Relaxed crystal structures

B2Te3 (Cc), no spin, relaxed in r2SCAN+rVV10:
{"group": "Cc", "cell": {"a": 6.449, "b": 11.342, "c": 6.407, "beta": 108.46}, "sites": [["B", "4a", 0, 0.2593, 0], ["B", "4a", 0.0193, 0.5866, -0.001], ["Te", "4a", 0.3747, 0.9243, 0.1201], ["Te", "4a", 0.3847, 0.2541, 0.1195], ["Te", "4a", 0.3828, 0.5961, 0.1287]]}
